Relaxed structures from a DFT study of HF adsorbed on bare Rh(111)

They can include metastable forms and reference structures, such as a clean host or a free molecule. Learned potentials proposed many of the starting structures, and made any amorphous part.

A slab (FHRh64), relaxed in r2SCAN+rVV10 with the first 32 atoms held:
66
Lattice="10.7142 0 0 -5.3571 9.2788 0 0 0 23" pbc="T T F"
Rh 0 1.546 5
Rh 2.679 1.546 5
Rh 5.357 1.546 5
Rh 8.036 1.546 5
Rh -1.339 3.866 5
Rh 1.339 3.866 5
Rh 4.018 3.866 5
Rh 6.696 3.866 5
Rh -2.679 6.186 5
Rh 0 6.186 5
Rh 2.679 6.186 5
Rh 5.357 6.186 5
Rh -4.018 8.506 5
Rh -1.339 8.506 5
Rh 1.339 8.506 5
Rh 4.018 8.506 5
Rh 1.339 0.773 7.187
Rh 4.018 0.773 7.187
Rh 6.696 0.773 7.187
Rh 9.375 0.773 7.187
Rh 0 3.093 7.187
Rh 2.679 3.093 7.187
Rh 5.357 3.093 7.187
Rh 8.036 3.093 7.187
Rh -1.339 5.413 7.187
Rh 1.339 5.413 7.187
Rh 4.018 5.413 7.187
Rh 6.696 5.413 7.187
Rh -2.679 7.732 7.187
Rh 0 7.732 7.187
Rh 2.679 7.732 7.187
Rh 5.357 7.732 7.187
Rh 2.674 0.003 9.337
Rh 5.353 0.002 9.336
Rh 8.031 0.002 9.338
Rh 10.71 0.003 9.336
Rh 1.335 2.32 9.332
Rh 4.013 2.323 9.336
Rh 6.692 2.323 9.336
Rh 9.37 2.323 9.338
Rh -0.004 4.643 9.337
Rh 2.673 4.643 9.343
Rh 5.351 4.642 9.338
Rh 8.031 4.642 9.337
Rh -1.346 6.963 9.331
Rh 1.335 6.96 9.343
Rh 4.01 6.96 9.345
Rh 6.692 6.962 9.337
Rh -0.006 1.552 11.491
Rh 2.671 1.552 11.491
Rh 5.349 1.55 11.489
Rh 8.028 1.552 11.491
Rh -1.346 3.871 11.495
Rh 1.326 3.865 11.488
Rh 4.014 3.864 11.49
Rh 6.691 3.87 11.491
Rh -2.683 6.19 11.49
Rh -0.017 6.187 11.489
Rh 2.68 6.193 11.512
Rh 5.358 6.19 11.489
Rh -4.024 8.51 11.491
Rh -1.346 8.509 11.49
Rh 1.329 8.516 11.49
Rh 4.014 8.515 11.488
H 1.543 5.64 13.759
F 2.345 6.032 14.048

A slab (FHRh64), relaxed in r2SCAN+rVV10 with the first 32 atoms held:
66
Lattice="10.7142 0 0 -5.3571 9.2788 0 0 0 23" pbc="T T F"
Rh 0 1.546 5
Rh 2.679 1.546 5
Rh 5.357 1.546 5
Rh 8.036 1.546 5
Rh -1.339 3.866 5
Rh 1.339 3.866 5
Rh 4.018 3.866 5
Rh 6.696 3.866 5
Rh -2.679 6.186 5
Rh 0 6.186 5
Rh 2.679 6.186 5
Rh 5.357 6.186 5
Rh -4.018 8.506 5
Rh -1.339 8.506 5
Rh 1.339 8.506 5
Rh 4.018 8.506 5
Rh 1.339 0.773 7.187
Rh 4.018 0.773 7.187
Rh 6.696 0.773 7.187
Rh 9.375 0.773 7.187
Rh 0 3.093 7.187
Rh 2.679 3.093 7.187
Rh 5.357 3.093 7.187
Rh 8.036 3.093 7.187
Rh -1.339 5.413 7.187
Rh 1.339 5.413 7.187
Rh 4.018 5.413 7.187
Rh 6.696 5.413 7.187
Rh -2.679 7.732 7.187
Rh 0 7.732 7.187
Rh 2.679 7.732 7.187
Rh 5.357 7.732 7.187
Rh 2.674 0.003 9.336
Rh 5.353 0.002 9.337
Rh 8.031 0.002 9.336
Rh 10.709 0.003 9.337
Rh 1.334 2.32 9.332
Rh 4.013 2.323 9.337
Rh 6.691 2.323 9.336
Rh 9.37 2.323 9.335
Rh -0.004 4.644 9.344
Rh 2.673 4.643 9.337
Rh 5.352 4.642 9.337
Rh 8.032 4.642 9.337
Rh -1.341 6.96 9.345
Rh 1.334 6.96 9.343
Rh 4.015 6.963 9.332
Rh 6.692 6.962 9.336
Rh -0.007 1.551 11.491
Rh 2.67 1.552 11.49
Rh 5.35 1.551 11.491
Rh 8.028 1.551 11.49
Rh -1.349 3.866 11.489
Rh 1.339 3.864 11.488
Rh 4.009 3.871 11.495
Rh 6.689 3.87 11.491
Rh -2.695 6.19 11.489
Rh -0.015 6.195 11.512
Rh 2.68 6.187 11.489
Rh 5.347 6.191 11.49
Rh -4.027 8.511 11.49
Rh -1.351 8.517 11.489
Rh 1.334 8.514 11.489
Rh 4.01 8.509 11.491
H 1.057 5.571 13.776
F 0.282 6.016 14.057

A slab (FHRh64), relaxed in rev-vdW-DF2 with the first 32 atoms held:
66
Lattice="10.7806 0 0 -5.3903 9.3363 0 0 0 23.1426" pbc="T T F"
Rh 0 1.556 5.031
Rh 2.696 1.556 5.031
Rh 5.39 1.556 5.031
Rh 8.086 1.556 5.031
Rh -1.347 3.89 5.031
Rh 1.347 3.89 5.031
Rh 4.043 3.89 5.031
Rh 6.737 3.89 5.031
Rh -2.696 6.224 5.031
Rh 0 6.224 5.031
Rh 2.696 6.224 5.031
Rh 5.39 6.224 5.031
Rh -4.043 8.559 5.031
Rh -1.347 8.559 5.031
Rh 1.347 8.559 5.031
Rh 4.043 8.559 5.031
Rh 1.347 0.778 7.232
Rh 4.043 0.778 7.232
Rh 6.737 0.778 7.232
Rh 9.433 0.778 7.232
Rh 0 3.112 7.232
Rh 2.696 3.112 7.232
Rh 5.39 3.112 7.232
Rh 8.086 3.112 7.232
Rh -1.347 5.447 7.232
Rh 1.347 5.447 7.232
Rh 4.043 5.447 7.232
Rh 6.738 5.447 7.232
Rh -2.696 7.78 7.232
Rh 0 7.78 7.232
Rh 2.696 7.78 7.232
Rh 5.39 7.78 7.232
Rh 2.689 0.003 9.398
Rh 5.385 0.003 9.398
Rh 8.079 0.003 9.398
Rh 10.775 0.003 9.398
Rh 1.342 2.336 9.395
Rh 4.037 2.338 9.398
Rh 6.732 2.337 9.397
Rh 9.427 2.338 9.398
Rh -0.005 4.672 9.399
Rh 2.689 4.672 9.398
Rh 5.384 4.671 9.398
Rh 8.08 4.671 9.398
Rh -1.355 7.006 9.395
Rh 1.342 7.005 9.399
Rh 4.038 7.006 9.396
Rh 6.732 7.005 9.398
Rh -0.008 1.561 11.563
Rh 2.687 1.561 11.563
Rh 5.383 1.56 11.563
Rh 8.077 1.561 11.563
Rh -1.356 3.895 11.565
Rh 1.34 3.892 11.563
Rh 4.035 3.895 11.565
Rh 6.73 3.894 11.563
Rh -2.702 6.228 11.563
Rh -0.011 6.23 11.564
Rh 2.69 6.23 11.564
Rh 5.382 6.229 11.563
Rh -4.05 8.563 11.563
Rh -1.355 8.562 11.563
Rh 1.34 8.563 11.565
Rh 4.035 8.563 11.563
H 1.294 5.443 13.724
F 1.301 5.418 14.675

A slab (FHRh64), relaxed in vdW-DF2 with the first 32 atoms held:
66
Lattice="11.1738 0 0 -5.5869 9.6768 0 0 0 23.9867" pbc="T T F"
Rh 0 1.612 5.214
Rh 2.794 1.612 5.214
Rh 5.587 1.612 5.214
Rh 8.381 1.612 5.214
Rh -1.396 4.032 5.214
Rh 1.396 4.032 5.214
Rh 4.19 4.032 5.214
Rh 6.983 4.032 5.214
Rh -2.794 6.451 5.214
Rh 0 6.451 5.214
Rh 2.794 6.451 5.214
Rh 5.587 6.451 5.214
Rh -4.19 8.871 5.214
Rh -1.396 8.871 5.214
Rh 1.396 8.871 5.214
Rh 4.19 8.871 5.214
Rh 1.396 0.806 7.495
Rh 4.19 0.806 7.495
Rh 6.983 0.806 7.495
Rh 9.777 0.806 7.495
Rh 0 3.226 7.495
Rh 2.794 3.226 7.495
Rh 5.587 3.226 7.495
Rh 8.381 3.226 7.495
Rh -1.396 5.645 7.495
Rh 1.396 5.645 7.495
Rh 4.19 5.645 7.495
Rh 6.983 5.645 7.495
Rh -2.794 8.064 7.495
Rh 0 8.064 7.495
Rh 2.794 8.064 7.495
Rh 5.587 8.064 7.495
Rh 2.788 0.003 9.737
Rh 5.582 0.003 9.737
Rh 8.375 0.003 9.737
Rh 11.168 0.003 9.737
Rh 1.391 2.42 9.733
Rh 4.184 2.423 9.737
Rh 6.978 2.422 9.736
Rh 9.772 2.423 9.737
Rh -0.005 4.842 9.738
Rh 2.787 4.842 9.738
Rh 5.581 4.842 9.737
Rh 8.375 4.842 9.737
Rh -1.404 7.262 9.733
Rh 1.391 7.26 9.738
Rh 4.187 7.262 9.734
Rh 6.978 7.261 9.737
Rh -0.008 1.618 11.984
Rh 2.785 1.618 11.984
Rh 5.579 1.617 11.983
Rh 8.372 1.618 11.983
Rh -1.405 4.037 11.986
Rh 1.389 4.035 11.984
Rh 4.182 4.037 11.985
Rh 6.976 4.036 11.983
Rh -2.8 6.455 11.983
Rh -0.01 6.457 11.985
Rh 2.788 6.457 11.983
Rh 5.578 6.456 11.984
Rh -4.198 8.875 11.984
Rh -1.404 8.874 11.983
Rh 1.389 8.875 11.986
Rh 4.182 8.875 11.984
H 1.375 5.683 14.304
F 1.409 5.68 15.249
